Relaxed structures: Ni(111) on SnO2(110) (rutile structure)

The metal film is strained to fit the substrate, and the learned potential PET-MAD placed it. DFT then relaxed the substrate's upper half and the film's two nearest planes, with the rest of the film rigid.

The substrate's slab alone (48 O and 24 Sn atoms), relaxed in r2SCAN+rVV10:
72
Lattice="0 6.3949 0 -13.4236 0 0 0 0 27.8995" pbc="T T F"
O -10.069 0 5.5
O -3.357 0 5.5
O -10.069 3.197 5.5
O -3.357 3.197 5.5
O -12.18 1.599 6.657
Sn -10.068 1.599 6.673
O -7.956 1.599 6.657
O -5.468 1.599 6.657
Sn -3.356 1.599 6.673
O -1.244 1.599 6.657
O -12.18 4.796 6.657
Sn -10.068 4.796 6.673
O -7.956 4.796 6.657
O -5.468 4.796 6.657
Sn -3.356 4.796 6.673
O -1.244 4.796 6.657
Sn -6.712 0 6.886
Sn 0 0 6.886
Sn -6.712 3.197 6.886
Sn 0 3.197 6.886
O -10.067 0 8.12
O -3.355 0 8.12
O -10.067 3.197 8.12
O -3.355 3.197 8.12
O -6.712 0 8.879
O 0 0 8.879
O -6.712 3.197 8.879
O 0 3.197 8.879
Sn -10.068 0 10.178
Sn -3.356 0 10.178
O -11.371 1.599 10.178
O -8.764 1.599 10.178
Sn -6.712 1.599 10.178
O -4.66 1.599 10.178
O -2.052 1.599 10.178
Sn 0 1.599 10.178
Sn -10.068 3.197 10.178
Sn -3.356 3.197 10.178
O -11.371 4.796 10.178
O -8.764 4.796 10.178
Sn -6.712 4.796 10.178
O -4.66 4.796 10.178
O -2.052 4.796 10.178
Sn 0 4.796 10.178
O -6.712 0 11.476
O 0 0 11.476
O -6.712 3.197 11.476
O 0 3.197 11.476
O -10.069 0 12.235
O -3.357 0 12.235
O -10.069 3.197 12.235
O -3.357 3.197 12.235
Sn -6.713 0 13.468
Sn -0.001 0 13.468
Sn -6.713 3.197 13.468
Sn -0.001 3.197 13.468
O -12.181 1.599 13.698
Sn -10.069 1.599 13.682
O -7.957 1.599 13.697
O -5.469 1.599 13.698
Sn -3.357 1.599 13.682
O -1.246 1.599 13.697
O -12.181 4.796 13.698
Sn -10.069 4.796 13.682
O -7.957 4.796 13.697
O -5.469 4.796 13.698
Sn -3.357 4.796 13.682
O -1.246 4.796 13.697
O -10.068 0 14.854
O -3.357 0 14.854
O -10.068 3.197 14.854
O -3.357 3.197 14.854

The strained film alone (68 Ni atoms), relaxed in r2SCAN+rVV10:
68
Lattice="0 6.3949 0 -13.4236 0 0 0 0 27.8995" pbc="T T F"
Ni -4.502 0.066 17.137
Ni -6.871 0.442 17.137
Ni -9.24 0.818 17.137
Ni -11.609 1.194 17.137
Ni -0.554 1.571 17.137
Ni -2.923 1.947 17.137
Ni -5.292 2.323 17.137
Ni -7.661 2.699 17.137
Ni -10.03 3.075 17.137
Ni -12.399 3.451 17.137
Ni -1.344 3.828 17.137
Ni -3.713 4.204 17.137
Ni -6.082 4.58 17.137
Ni -8.45 4.956 17.137
Ni -10.819 5.332 17.137
Ni -13.188 5.708 17.137
Ni -2.134 6.085 17.137
Ni -10.536 0.299 19.138
Ni -12.905 0.675 19.138
Ni -1.85 1.051 19.138
Ni -4.219 1.427 19.138
Ni -6.588 1.803 19.138
Ni -8.957 2.179 19.138
Ni -11.326 2.556 19.138
Ni -0.271 2.932 19.138
Ni -2.64 3.308 19.138
Ni -5.009 3.684 19.138
Ni -7.378 4.06 19.138
Ni -9.747 4.437 19.138
Ni -12.116 4.813 19.138
Ni -1.061 5.189 19.138
Ni -3.43 5.565 19.138
Ni -5.799 5.941 19.138
Ni -8.168 6.317 19.138
Ni -0.779 0.152 21.15
Ni -3.148 0.528 21.15
Ni -5.516 0.904 21.15
Ni -7.885 1.281 21.15
Ni -10.254 1.657 21.15
Ni -12.623 2.033 21.15
Ni -1.568 2.409 21.15
Ni -3.937 2.785 21.15
Ni -6.306 3.161 21.15
Ni -8.675 3.538 21.15
Ni -11.044 3.914 21.15
Ni -13.413 4.29 21.15
Ni -2.358 4.666 21.15
Ni -4.727 5.042 21.15
Ni -7.096 5.418 21.15
Ni -9.464 5.795 21.15
Ni -11.833 6.171 21.15
Ni -4.464 0.027 23.151
Ni -6.832 0.403 23.151
Ni -9.201 0.779 23.151
Ni -11.57 1.155 23.151
Ni -0.515 1.531 23.151
Ni -2.884 1.908 23.151
Ni -5.253 2.284 23.151
Ni -7.622 2.66 23.151
Ni -9.991 3.036 23.151
Ni -12.36 3.412 23.151
Ni -1.305 3.788 23.151
Ni -3.674 4.165 23.151
Ni -6.043 4.541 23.151
Ni -8.412 4.917 23.151
Ni -10.781 5.293 23.151
Ni -13.149 5.669 23.151
Ni -2.095 6.045 23.151
